Relaxed structures: Fm-3m NbN(100) on I4/mmm K2HgO2(001)

8 cells of NbN(100) on 5 of K2HgO2(001), with [010] along [2-10]; the film is strained by −2.1% and −2.1% in the plane and +1.0% along its normal. The learned potential PET-MAD placed the film on the substrate, for up to three pairs of terminations. DFT then relaxed up to 6 Å on each side of the interface, with the rest of the substrate held and the rest of the film rigid, and the same atoms of each slab alone.

The interface (15 Hg, 30 K, 48 N, 48 Nb and 30 O atoms), relaxed in r2SCAN+rVV10:
171
Lattice="3.856 7.7119 0 -7.7119 3.856 0 0 0 46.08" pbc="T T F"
K -1.921 1.931 6.533
K -5.777 5.787 6.533
K -1.921 5.787 6.533
K 1.935 5.787 6.533
K -1.921 9.643 6.533
O -7.704 3.859 6.954
O -3.848 3.859 6.954
O 0.008 3.859 6.954
O -3.848 7.715 6.954
O 0.008 7.715 6.954
Hg -7.708 3.859 8.928
Hg -3.852 3.859 8.928
Hg 0.004 3.859 8.928
Hg -3.852 7.715 8.928
Hg 0.004 7.715 8.928
O -3.861 3.855 10.899
O -0.005 3.855 10.899
O -3.861 7.711 10.899
O -0.005 7.711 10.899
O 3.851 7.711 10.899
K -1.928 1.928 11.284
K -5.784 5.784 11.284
K -1.928 5.784 11.284
K 1.928 5.784 11.284
K -1.928 9.64 11.284
K 0 0 13.524
K -3.856 3.856 13.524
K 0 3.856 13.524
K -3.856 7.712 13.524
K 0 7.712 13.524
O -1.928 1.928 13.915
O -5.784 5.784 13.915
O -1.928 5.784 13.915
O 1.928 5.784 13.915
O -1.928 9.64 13.915
Hg -1.928 1.928 15.901
Hg -5.784 5.784 15.901
Hg -1.928 5.784 15.901
Hg 1.928 5.784 15.901
Hg -1.928 9.64 15.901
O -1.928 1.928 17.887
O -5.784 5.784 17.887
O -1.928 5.784 17.887
O 1.928 5.784 17.887
O -1.928 9.64 17.887
K 0 0 18.278
K -3.856 3.856 18.278
K 0 3.856 18.278
K -3.856 7.712 18.278
K 0 7.712 18.278
K -1.928 1.928 20.518
K -5.784 5.784 20.518
K -1.928 5.784 20.518
K 1.928 5.784 20.518
K -1.928 9.64 20.518
O 0 0.001 20.889
O -3.857 3.856 20.892
O 0 3.856 20.895
O 0 7.711 20.883
O -3.855 7.711 21.009
Hg 0.022 3.839 22.864
Hg -3.846 3.879 22.86
Hg -0.02 7.725 22.851
Hg 3.837 7.694 22.857
Hg -3.854 7.709 22.982
O 0.025 3.832 24.832
O -3.84 3.883 24.828
O -0.024 7.733 24.818
O 3.828 7.69 24.825
O -3.854 7.71 24.966
K -1.94 1.929 25.151
K -5.764 5.756 25.169
K -1.892 5.805 25.162
K 1.903 5.758 25.163
K -1.957 9.671 25.158
N 0.017 1.006 28.032
N -3.847 2.887 28.022
N -0.991 3.886 28.022
N 1.94 4.859 28.005
N -4.848 5.809 28.005
N -1.919 6.743 27.981
N 0.984 7.737 28.014
N -2.877 9.663 27.992
Nb -3.829 7.721 28.31
Nb -1.909 1.942 28.436
Nb 0.921 2.955 28.387
Nb -5.761 3.863 28.392
Nb -2.931 4.825 28.387
Nb 0.016 5.804 28.392
Nb 2.903 6.805 28.389
Nb -0.953 8.676 28.388
Nb -3.921 2.951 30.347
Nb -0.886 3.849 30.346
Nb 1.863 4.872 30.317
Nb -4.74 5.777 30.313
Nb -2.001 6.81 30.299
Nb 1.035 7.696 30.346
Nb -2.824 9.622 30.312
Nb -0.06 1.017 30.356
N -1.991 1.985 30.528
N 1.043 2.874 30.5
N -5.847 3.913 30.502
N -2.814 4.812 30.502
N -0.069 5.843 30.505
N 2.962 6.728 30.502
N -3.924 7.771 30.462
N -0.895 8.666 30.502
N -0.07 1.029 32.612
N -3.934 2.945 32.604
N -0.877 3.845 32.605
N 1.841 4.894 32.586
N -4.738 5.765 32.588
N -2.026 6.81 32.567
N 1.059 7.696 32.602
N -2.802 9.614 32.582
Nb -2.01 1.997 32.758
Nb 1.064 2.884 32.752
Nb -5.861 3.911 32.752
Nb -2.806 4.808 32.751
Nb -0.097 5.866 32.757
Nb 2.989 6.715 32.754
Nb -3.945 7.781 32.756
Nb -0.884 8.63 32.753
Nb 0.007 0.985 34.887
N -1.921 1.949 34.887
Nb -3.849 2.913 34.887
N 0.971 2.913 34.887
N -5.777 3.877 34.887
Nb -0.957 3.877 34.887
N -2.885 4.841 34.887
Nb 1.935 4.841 34.887
Nb -4.813 5.805 34.887
N 0.007 5.805 34.887
Nb -1.921 6.769 34.887
N 2.899 6.769 34.887
N -3.849 7.733 34.887
Nb 0.971 7.733 34.887
N -0.957 8.697 34.887
Nb -2.885 9.661 34.887
N 0.007 0.983 37.062
N -3.848 2.91 37.062
N -0.956 3.874 37.062
N 1.935 4.838 37.062
N -4.812 5.802 37.062
N -1.921 6.766 37.062
N 0.971 7.73 37.062
N -2.884 9.658 37.062
Nb -1.92 1.947 37.275
Nb 0.972 2.911 37.275
Nb -5.776 3.875 37.275
Nb -2.884 4.839 37.275
Nb 0.008 5.803 37.275
Nb 2.9 6.767 37.275
Nb -3.848 7.731 37.275
Nb -0.956 8.695 37.275
Nb 0.018 0.978 39.206
Nb -3.838 2.906 39.206
Nb -0.946 3.87 39.206
Nb 1.946 4.834 39.206
Nb -4.802 5.798 39.206
Nb -1.91 6.762 39.206
Nb 0.982 7.726 39.206
Nb -2.874 9.654 39.206
N -1.909 1.943 39.502
N 0.983 2.907 39.502
N -5.765 3.871 39.502
N -2.873 4.835 39.502
N 0.019 5.798 39.502
N 2.911 6.763 39.502
N -3.837 7.726 39.502
N -0.945 8.691 39.502

The strained slab of Fm-3m NbN(100) alone (48 N and 48 Nb atoms), relaxed in r2SCAN+rVV10:
96
Lattice="3.856 7.7119 0 -7.7119 3.856 0 0 0 25.6" pbc="T T F"
N 0.029 1.02 7.027
N -3.827 2.948 7.026
N -0.951 3.92 7.026
N 1.957 4.876 7.026
N -4.807 5.848 7.026
N -1.899 6.804 7.027
N 0.977 7.776 7.026
N -2.879 9.704 7.026
Nb -1.888 1.978 7.409
Nb 0.966 2.962 7.409
Nb -5.744 3.906 7.409
Nb -2.891 4.89 7.409
Nb 0.041 5.834 7.409
Nb 2.893 6.818 7.409
Nb -3.816 7.762 7.409
Nb -0.962 8.746 7.409
Nb -0.052 1.06 9.353
Nb -3.908 2.988 9.353
Nb -0.87 3.88 9.353
Nb 1.876 4.916 9.353
Nb -4.726 5.809 9.353
Nb -1.98 6.844 9.353
Nb 1.058 7.737 9.353
Nb -2.798 9.664 9.353
N -1.98 2.025 9.523
N 1.058 2.915 9.523
N -5.835 3.953 9.523
N -2.798 4.843 9.523
N -0.051 5.881 9.523
N 2.986 6.771 9.523
N -3.908 7.809 9.523
N -0.87 8.699 9.523
N -0.064 1.065 11.614
N -3.921 2.993 11.613
N -0.858 3.876 11.614
N 1.864 4.921 11.613
N -4.714 5.803 11.614
N -1.992 6.849 11.614
N 1.07 7.732 11.614
N -2.786 9.659 11.614
Nb -1.998 2.036 11.78
Nb 1.076 2.905 11.78
Nb -5.854 3.963 11.78
Nb -2.78 4.832 11.78
Nb -0.07 5.892 11.78
Nb 3.004 6.761 11.78
Nb -3.927 7.819 11.78
Nb -0.852 8.688 11.78
Nb 0.022 1.024 13.91
N -1.906 1.988 13.91
Nb -3.834 2.952 13.91
N 0.986 2.952 13.91
N -5.762 3.916 13.91
Nb -0.942 3.916 13.91
N -2.87 4.88 13.91
Nb 1.95 4.88 13.91
Nb -4.798 5.844 13.91
N 0.022 5.844 13.91
Nb -1.906 6.808 13.91
N 2.914 6.808 13.91
N -3.834 7.772 13.91
Nb 0.986 7.772 13.91
N -0.942 8.736 13.91
Nb -2.87 9.7 13.91
N 0.023 1.021 16.085
N -3.833 2.949 16.085
N -0.941 3.913 16.085
N 1.951 4.877 16.085
N -4.797 5.841 16.085
N -1.905 6.805 16.085
N 0.987 7.769 16.085
N -2.869 9.697 16.085
Nb -1.905 1.986 16.297
Nb 0.987 2.95 16.297
Nb -5.761 3.914 16.297
Nb -2.869 4.878 16.297
Nb 0.023 5.842 16.297
Nb 2.915 6.806 16.297
Nb -3.833 7.77 16.297
Nb -0.941 8.734 16.297
Nb 0.033 1.017 18.229
Nb -3.823 2.945 18.229
Nb -0.931 3.909 18.229
Nb 1.961 4.873 18.229
Nb -4.787 5.837 18.229
Nb -1.895 6.801 18.229
Nb 0.997 7.765 18.229
Nb -2.859 9.693 18.229
N -1.894 1.982 18.525
N 0.998 2.946 18.525
N -5.75 3.91 18.525
N -2.858 4.873 18.525
N 0.034 5.837 18.525
N 2.926 6.801 18.525
N -3.822 7.765 18.525
N -0.93 8.729 18.525
